Relaxed structures from a DFT study of these cases, among others:
- the reaction Zr(acac)2* + F* + Hacac(g) → Zr(acac)3* + HF(g) at a top Zr atom (originally bonded to 6 F) on β-ZrF4(100)
- a top Zr atom (originally bonded to 6 F) carrying 3 acac (the surface has 3 F fewer) on β-ZrF4(100)
- the reaction Zr* + 4 F* + 3 Hacac(g) → Zr vacancy + ZrF(acac)3(g) + 3 HF(g) at a top Zr atom (originally bonded to 6 F) on β-ZrF4(100)
- the reaction Zr* + 4 F* → Zr vacancy + ZrF4(g) at a top Zr atom (originally bonded to 6 F) on β-ZrF4(100)
- the reaction Zr(acac)3* + F* → Zr vacancy + ZrF(acac)3(g) at a top Zr atom (originally bonded to 6 F) on β-ZrF4(100)
- the etch reaction ZrF4(s) + 3 Hacac(g) → ZrF(acac)3(g) + 3 HF(g) of bulk ZrF4 (C2/c)
- a top Zr atom (originally bonded to 6 F) carrying 2 acac (the surface has 2 F fewer) on β-ZrF4(100)
- the reaction Zr* + 4 F* + 3 Sn(acac)2(g) → Zr vacancy + ZrF(acac)3(g) + 3 SnF(acac)(g) at a top Zr atom (originally bonded to 6 F) on β-ZrF4(100)

They can include metastable forms and reference structures, such as a clean host or a free molecule. Learned potentials proposed many of the starting structures, and made any amorphous part.

A slab (C15F125H21O6Zr32), relaxed in r2SCAN+rVV10 with the first 54 atoms held:
199
Lattice="12.5928 0 0 3.1541 12.1914 0 0 0 32.5" pbc="T T F"
F 8.293 0.229 6.013
F 3.203 1.425 6
F 3.574 6.325 6.014
F 11.076 7.521 6
F 10.513 4.226 6.604
F 6.764 6.041 6.618
F 5.794 10.322 6.604
F 14.638 12.137 6.618
F 1.495 4.386 6.896
F 9.369 10.482 6.896
F 5.878 0.895 7.079
F 13.751 6.991 7.079
F 4.005 3.724 7.285
F 11.879 9.819 7.285
Zr 4.113 1.719 7.613
Zr 2.83 5.574 7.57
Zr 11.987 7.815 7.613
Zr 10.704 11.67 7.57
F 10.845 2.102 8.087
F 6.126 8.197 8.088
F 8.74 5.354 8.188
F 4.021 11.45 8.188
F 11.486 5.972 8.32
F 6.767 12.068 8.32
F 4.787 5.819 8.4
F 12.66 11.915 8.4
Zr 11.532 0.152 8.48
Zr 10.416 4.125 8.471
Zr 6.812 6.248 8.48
Zr 5.697 10.221 8.471
F 7.436 0.999 9.049
F 2.662 2.151 9
F 2.717 7.094 9.049
F 10.536 8.247 9.001
F 0.376 1.393 9.327
F 5.309 2.244 9.284
F 8.855 3.015 9.265
F 12.305 3.808 9.312
F 6.688 4.335 9.289
F 8.249 7.488 9.327
F 13.182 8.34 9.285
F 4.135 9.111 9.265
F 7.586 9.904 9.312
F 14.561 10.431 9.289
F 2.225 4.56 9.396
F 10.1 10.656 9.396
F 10.72 0.757 10.428
Zr 7.088 2.545 10.386
Zr 1.327 2.974 10.4
F 10.132 5.055 10.414
F 6.001 6.853 10.428
Zr 2.369 8.641 10.386
Zr 9.201 9.069 10.4
F 5.413 11.15 10.414
F 6.217 0.955 11.439
F 9.712 7.287 11.435
F 1.832 1.194 11.457
F 8.641 1.641 11.501
F 3.093 3.34 11.491
F 5.621 3.483 11.546
F 8.028 4.05 11.47
F 13.396 4.653 11.534
F 14.08 7.067 11.47
F 3.916 7.731 11.489
F 10.981 9.435 11.47
F 13.491 9.579 11.548
F 3.308 10.142 11.469
F 8.677 10.737 11.544
F 12.284 2.461 11.564
F 7.564 8.55 11.557
Zr 9.383 5.393 12.339
Zr 4.667 11.483 12.349
F 12.219 0.092 12.357
Zr 10.612 1.465 12.373
F 10.294 3.486 12.378
F 7.489 6.19 12.37
Zr 5.877 7.56 12.366
F 5.574 9.581 12.366
F 5.094 5.686 12.767
F 11.393 5.679 12.774
F 6.674 11.788 12.772
F 12.978 11.785 12.788
F 4.619 1.789 13.135
F 2.7 5.184 13.118
F 10.58 11.294 13.095
Zr 4.3 3.812 13.168
Zr 13.403 5.975 13.171
F 12.472 7.88 13.193
Zr 12.168 9.907 13.152
Zr 8.694 12.095 13.152
F 9.383 6.765 13.925
F 1.5 0.627 13.989
F 6.917 1.249 14.016
F 9.317 1.813 14.006
F 2.67 2.819 14.046
F 13.116 4.045 14.023
F 8.667 4.332 14.046
F 2.157 7.327 14.049
F 4.562 7.899 13.992
F 7.076 8.006 14.042
F 10.485 8.96 13.971
F 8.349 10.196 14.047
F 3.94 10.404 14.034
F 11.821 1.85 14.074
F 6.234 3.636 14.058
F 14.091 9.739 14.055
F 4.864 0.247 15.099
Zr 7.839 2.751 15.145
F 4.159 4.59 15.099
F 12.7 6.255 15.128
Zr 8.833 8.417 15.105
F 11.984 10.649 15.109
Zr 0.974 2.288 15.161
Zr 3.082 8.845 15.151
F 8.065 6.763 16.092
F 10.5 7.586 16.143
F 8.255 0.901 16.238
F 2.632 1.458 16.229
F 9.743 10.015 16.228
F 0.221 0.71 16.332
F 6.09 2.238 16.26
F 9.556 3.102 16.278
F 1.922 3.883 16.257
F 3.471 7.043 16.255
F 13.874 8.358 16.257
F 4.826 9.15 16.271
F 12.176 3.167 16.358
F 7.402 4.297 16.432
F 7.452 9.159 16.438
F 2.707 10.419 16.4
Zr 4.512 1.146 17.013
Zr 3.377 5.127 17.041
Zr 12.337 7.202 17.021
Zr 11.216 11.195 17.032
F 6.804 11.473 17.103
F 11.311 5.411 17.208
F 5.378 5.52 17.18
F 13.239 11.43 17.177
F 4.08 3.175 17.414
F 14.054 6.048 17.412
F 9.373 12.174 17.432
F 11.844 9.243 17.477
F 10.877 1.475 17.737
Zr 7.405 5.858 17.904
Zr 6.041 9.69 17.932
Zr 10.81 3.506 17.973
F 4.556 11.174 18.005
Zr 15.121 11.842 18.028
F 6.242 7.624 18.056
F 9.107 4.662 18.243
F 8.633 7.118 18.694
F 4.315 1.094 18.918
F 3.415 5.279 18.944
F 12.222 7.159 18.921
O 12.583 3.795 18.993
O 15.007 9.995 19.031
O 11.288 11.445 19.018
O 0.476 1.1 19.082
F 7.441 10.037 19.195
F 6.699 5.053 19.493
O 4.864 9.157 19.526
F 10.212 2.976 19.731
O 13.864 12.139 19.738
H 12.574 9.575 19.757
C 1.262 1.373 20.043
C 13.376 3.812 19.999
H 13.898 5.864 20.011
C 14.673 9.254 20.021
H 8.904 12.101 20.039
C 11.003 11.856 20.215
H 5.978 12.14 20.198
C 4.355 8.365 20.386
C 1.47 2.69 20.467
H 5.272 6.47 20.497
C 13.272 9.293 20.537
H 9.404 10.525 20.581
C 13.526 5.115 20.709
C 2.99 8.411 20.666
C 9.621 11.591 20.686
C 1.934 0.244 20.759
C 10.163 0.409 20.772
H 4.426 11.569 20.806
C 8.779 0.283 21.029
H 12.538 5.45 21.036
H 12.989 8.332 20.96
C 5.25 7.399 21.078
H 6.269 7.782 21.119
H 2.153 2.842 21.289
H 13.217 10.042 21.332
H 11.592 1.842 21.393
H 2.608 7.759 21.439
H 1.608 5.036 21.558
H 9.476 11.904 21.717
H 2.252 0.534 21.759
C 11.037 1.012 21.828
H 8.424 0.641 21.984
H 4.885 7.155 22.075
H 11.761 0.264 22.163
H 10.465 1.371 22.68

A slab (C15F125H21O6Zr32), relaxed in r2SCAN+rVV10 with the first 54 atoms held:
199
Lattice="12.5928 0 0 3.1541 12.1914 0 0 0 32.5" pbc="T T F"
F 8.293 0.229 6.013
F 3.203 1.425 6
F 3.574 6.325 6.014
F 11.076 7.521 6
F 10.513 4.226 6.604
F 6.764 6.041 6.618
F 5.794 10.322 6.604
F 14.638 12.137 6.618
F 1.495 4.386 6.896
F 9.369 10.482 6.896
F 5.878 0.895 7.079
F 13.751 6.991 7.079
F 4.005 3.724 7.285
F 11.879 9.819 7.285
Zr 4.113 1.719 7.613
Zr 2.83 5.574 7.57
Zr 11.987 7.815 7.613
Zr 10.704 11.67 7.57
F 10.845 2.102 8.087
F 6.126 8.197 8.088
F 8.74 5.354 8.188
F 4.021 11.45 8.188
F 11.486 5.972 8.32
F 6.767 12.068 8.32
F 4.787 5.819 8.4
F 12.66 11.915 8.4
Zr 11.532 0.152 8.48
Zr 10.416 4.125 8.471
Zr 6.812 6.248 8.48
Zr 5.697 10.221 8.471
F 7.436 0.999 9.049
F 2.662 2.151 9
F 2.717 7.094 9.049
F 10.536 8.247 9.001
F 0.376 1.393 9.327
F 5.309 2.244 9.284
F 8.855 3.015 9.265
F 12.305 3.808 9.312
F 6.688 4.335 9.289
F 8.249 7.488 9.327
F 13.182 8.34 9.285
F 4.135 9.111 9.265
F 7.586 9.904 9.312
F 14.561 10.431 9.289
F 2.225 4.56 9.396
F 10.1 10.656 9.396
F 10.72 0.757 10.428
Zr 7.088 2.545 10.386
Zr 1.327 2.974 10.4
F 10.132 5.055 10.414
F 6.001 6.853 10.428
Zr 2.369 8.641 10.386
Zr 9.201 9.069 10.4
F 5.413 11.15 10.414
F 6.223 0.955 11.448
F 1.843 1.193 11.443
F 14.055 7.06 11.442
F 8.642 1.644 11.498
F 3.083 3.357 11.499
F 5.612 3.493 11.53
F 8.029 4.051 11.463
F 13.393 4.657 11.529
F 9.717 7.291 11.456
F 3.913 7.725 11.491
F 10.988 9.443 11.458
F 3.31 10.139 11.472
F 12.295 2.453 11.567
F 7.572 8.547 11.575
F 13.492 9.562 11.559
F 8.682 10.73 11.554
Zr 9.384 5.388 12.342
Zr 4.668 11.486 12.338
F 12.218 0.089 12.358
Zr 10.611 1.462 12.372
F 10.305 3.482 12.357
F 7.491 6.186 12.358
Zr 5.881 7.559 12.372
F 5.58 9.579 12.361
F 5.095 5.692 12.774
F 11.388 5.682 12.813
F 6.673 11.78 12.76
F 12.963 11.783 12.768
F 4.613 1.787 13.113
F 10.573 11.296 13.112
Zr 4.308 3.813 13.163
F 2.704 5.193 13.153
Zr 13.414 5.985 13.155
F 12.452 7.882 13.227
Zr 12.155 9.908 13.156
Zr 8.681 12.09 13.164
F 2.178 7.414 13.925
F 10.425 8.961 13.921
F 1.522 0.648 13.955
F 6.896 1.236 14.031
F 9.308 1.803 13.996
F 2.689 2.827 14.049
F 6.242 3.62 14.017
F 13.114 4.028 13.992
F 8.673 4.303 14.009
F 9.337 6.724 13.98
F 4.584 7.922 13.993
F 14.087 9.79 14.045
F 3.959 10.425 14.036
F 11.816 1.851 14.072
F 7.088 7.943 14.091
F 8.336 10.204 14.081
F 4.82 0.269 15.101
Zr 0.992 2.293 15.134
Zr 7.821 2.743 15.129
F 4.196 4.564 15.109
F 12.865 6.237 15.136
Zr 8.84 8.405 15.126
Zr 3.063 8.868 15.119
F 11.981 10.6 15.126
F 10.638 7.582 16.017
F 3.407 6.998 16.144
F 0.252 0.679 16.236
F 8.26 0.902 16.231
F 2.64 1.484 16.241
F 9.539 3.125 16.247
F 1.909 3.924 16.231
F 13.902 8.368 16.236
F 6.099 2.274 16.271
F 7.416 4.381 16.302
F 4.759 9.109 16.299
F 9.743 9.921 16.3
F 12.205 3.162 16.36
F 8.273 6.876 16.422
F 7.38 9.233 16.37
F 15.264 10.465 16.371
Zr 4.528 1.173 17.038
Zr 3.362 5.136 17.025
Zr 12.377 7.204 17.007
F 11.419 5.37 17.081
Zr 11.202 11.19 17.061
F 5.349 5.652 17.159
F 6.796 11.508 17.219
F 13.211 11.487 17.312
F 4.072 3.209 17.405
F 9.359 12.152 17.351
F 14.077 6.073 17.499
F 11.893 9.221 17.482
F 10.931 1.494 17.599
Zr 10.784 3.523 17.885
Zr 6.012 9.673 17.916
Zr 7.307 5.728 17.986
F 4.525 11.166 18.022
Zr 15.162 11.913 17.983
F 9.241 4.906 18.114
F 6.433 7.646 18.062
O 0.668 1.326 18.764
F 4.455 1.174 18.94
F 6.611 4.192 18.911
F 3.438 5.289 18.935
F 12.081 7.098 18.895
O 14.829 10.096 18.983
F 11.187 11.358 18.955
O 12.304 3.869 19.17
O 4.616 8.974 19.267
F 7.213 10.007 19.362
O 9.801 2.743 19.496
F 7.928 6.426 19.672
C 1.323 1.524 19.831
O 11.233 0.304 19.912
H 12.424 8.953 19.915
H 2.91 0.126 20.021
C 14.491 9.393 19.994
C 13.235 3.901 20.065
H 13.84 5.916 20.104
C 4.111 8.302 20.224
C 1.439 2.814 20.386
H 4.956 6.377 20.364
C 1.98 0.377 20.535
C 13.108 9.537 20.534
H 12.769 10.568 20.468
H 4.497 11.684 20.509
C 2.779 8.486 20.601
C 9.504 2.587 20.735
H 7.573 3.426 20.809
C 13.399 5.191 20.792
C 4.982 7.316 20.927
H 6.015 7.661 20.946
C 10.944 0.568 21.111
H 8.842 4.58 21.084
H 12.424 5.586 21.082
H 2.14 2.945 21.198
C 8.534 3.558 21.314
H 2.405 7.908 21.434
C 10.053 1.58 21.519
H 2.227 0.628 21.565
H 13.038 9.164 21.555
H 1.456 5.081 21.657
H 15.236 11.063 21.811
H 4.622 7.105 21.933
C 14.745 11.95 22.205
H 8.409 3.427 22.386
H 9.802 1.596 22.571
H 12.338 0.377 22.711
H 14.006 11.661 22.953

A slab (C15F125H21O6Zr32), relaxed in r2SCAN+rVV10 with the first 54 atoms held:
199
Lattice="12.5928 0 0 3.1541 12.1914 0 0 0 32.5" pbc="T T F"
F 8.293 0.229 6.013
F 3.203 1.425 6
F 3.574 6.325 6.014
F 11.076 7.521 6
F 10.513 4.226 6.604
F 6.764 6.041 6.618
F 5.794 10.322 6.604
F 14.638 12.137 6.618
F 1.495 4.386 6.896
F 9.369 10.482 6.896
F 5.878 0.895 7.079
F 13.751 6.991 7.079
F 4.005 3.724 7.285
F 11.879 9.819 7.285
Zr 4.113 1.719 7.613
Zr 2.83 5.574 7.57
Zr 11.987 7.815 7.613
Zr 10.704 11.67 7.57
F 10.845 2.102 8.087
F 6.126 8.197 8.088
F 8.74 5.354 8.188
F 4.021 11.45 8.188
F 11.486 5.972 8.32
F 6.767 12.068 8.32
F 4.787 5.819 8.4
F 12.66 11.915 8.4
Zr 11.532 0.152 8.48
Zr 10.416 4.125 8.471
Zr 6.812 6.248 8.48
Zr 5.697 10.221 8.471
F 7.436 0.999 9.049
F 2.662 2.151 9
F 2.717 7.094 9.049
F 10.536 8.247 9.001
F 0.376 1.393 9.327
F 5.309 2.244 9.284
F 8.855 3.015 9.265
F 12.305 3.808 9.312
F 6.688 4.335 9.289
F 8.249 7.488 9.327
F 13.182 8.34 9.285
F 4.135 9.111 9.265
F 7.586 9.904 9.312
F 14.561 10.431 9.289
F 2.225 4.56 9.396
F 10.1 10.656 9.396
F 10.72 0.757 10.428
Zr 7.088 2.545 10.386
Zr 1.327 2.974 10.4
F 10.132 5.055 10.414
F 6.001 6.853 10.428
Zr 2.369 8.641 10.386
Zr 9.201 9.069 10.4
F 5.413 11.15 10.414
F 9.717 7.289 11.437
F 6.233 0.952 11.45
F 1.827 1.192 11.461
F 8.648 1.652 11.495
F 3.087 3.326 11.498
F 5.613 3.48 11.536
F 8.024 4.062 11.457
F 14.094 7.066 11.488
F 3.922 7.741 11.48
F 10.976 9.432 11.473
F 13.483 9.58 11.533
F 3.301 10.157 11.464
F 8.671 10.741 11.544
F 12.282 2.462 11.56
F 13.399 4.644 11.552
F 7.569 8.552 11.563
Zr 9.385 5.4 12.333
Zr 4.667 11.482 12.345
F 12.221 0.105 12.387
Zr 10.619 1.469 12.372
F 10.292 3.489 12.382
F 7.493 6.202 12.377
Zr 5.877 7.561 12.374
F 5.574 9.583 12.359
F 5.095 5.679 12.746
F 11.395 5.673 12.782
F 6.668 11.781 12.778
F 12.974 11.785 12.759
F 4.628 1.78 13.121
F 2.702 5.17 13.118
Zr 12.176 9.907 13.144
F 10.575 11.28 13.098
Zr 4.295 3.808 13.16
Zr 13.403 5.97 13.197
F 12.482 7.88 13.185
Zr 8.685 12.083 13.159
F 9.388 6.767 13.941
F 1.514 0.632 14.006
F 6.91 1.214 14.035
F 9.303 1.794 13.978
F 6.233 3.619 14.028
F 8.626 4.342 13.999
F 4.544 7.898 13.968
F 10.512 8.955 13.996
F 14.108 9.737 14.023
F 3.944 10.425 14.02
F 11.827 1.894 14.094
F 2.718 2.798 14.105
F 13.151 4.046 14.077
F 2.146 7.296 14.099
F 7.08 8.013 14.065
F 8.359 10.188 14.056
F 4.819 0.238 15.111
Zr 7.828 2.745 15.096
F 4.204 4.653 15.08
F 12.632 6.264 15.139
Zr 8.852 8.421 15.124
F 12.029 10.688 15.094
Zr 0.993 2.245 15.205
Zr 3.082 8.883 15.161
F 9.618 3.232 16.074
F 8.068 6.779 16.128
F 6.089 2.261 16.217
F 10.501 7.594 16.186
F 13.857 8.379 16.221
F 4.923 9.179 16.156
F 9.801 10.037 16.215
F 8.309 0.991 16.258
F 2.633 1.411 16.321
F 1.992 3.859 16.262
F 3.494 7.118 16.281
F 12.735 0.772 16.353
F 7.415 4.301 16.405
F 2.751 10.399 16.428
F 12.26 3.245 16.475
F 7.507 9.203 16.486
Zr 4.552 1.163 17.041
Zr 3.421 5.177 17.005
Zr 12.366 7.243 17.035
Zr 11.291 11.229 17.02
F 5.431 5.662 17.161
F 13.283 11.519 17.185
F 11.274 5.443 17.29
F 14.064 6.025 17.326
F 6.918 11.467 17.321
F 6.283 0.027 17.366
F 4.146 3.232 17.387
F 11.875 9.263 17.478
Zr 10.75 3.53 17.823
F 10.671 1.583 17.874
Zr 7.46 5.768 17.918
Zr 5.988 9.648 17.9
F 4.565 11.188 17.98
F 6.625 7.654 18.23
Zr 15.149 11.765 18.299
F 8.914 4.142 18.396
F 8.99 6.688 18.636
H 1.526 3.555 18.686
O 0.388 1.382 18.876
F 3.479 5.393 18.895
F 12.359 7.151 18.929
O 4.421 8.769 18.905
O 14.539 9.834 18.859
F 4.506 1.228 18.95
O 11.189 11.375 19.014
F 6.662 5.048 19.499
C 1.806 3.108 19.638
F 11.415 3.737 19.603
F 6.837 10.031 19.585
O 10.464 0.022 19.727
C 1.304 1.708 19.713
H 2.885 3.144 19.775
C 14.362 9.117 19.906
C 4.051 8.187 19.985
H 12.264 9.487 19.981
H 8.734 11.808 19.985
C 10.846 11.764 20.202
H 5.205 6.45 20.331
O 3.429 11.307 20.258
H 1.345 3.711 20.425
C 2.734 8.255 20.423
H 9.381 10.282 20.543
C 9.485 11.366 20.643
C 9.919 0.507 20.748
C 1.802 0.852 20.688
C 13.08 9.259 20.659
C 5.06 7.434 20.783
H 6.023 7.943 20.762
C 4.385 11.799 20.938
C 8.549 0.287 21.02
H 11.313 2.047 21.184
H 12.855 8.357 21.223
H 2.609 1.202 21.314
H 2.469 7.683 21.3
H 13.188 10.093 21.359
C 10.761 1.273 21.72
H 5.515 10.172 21.664
H 9.286 11.662 21.671
H 4.725 7.293 21.809
H 8.156 0.64 21.963
C 4.877 10.958 22.076
H 11.499 0.595 22.156
H 10.169 1.725 22.513
H 4.035 10.474 22.572
H 5.461 11.535 22.79
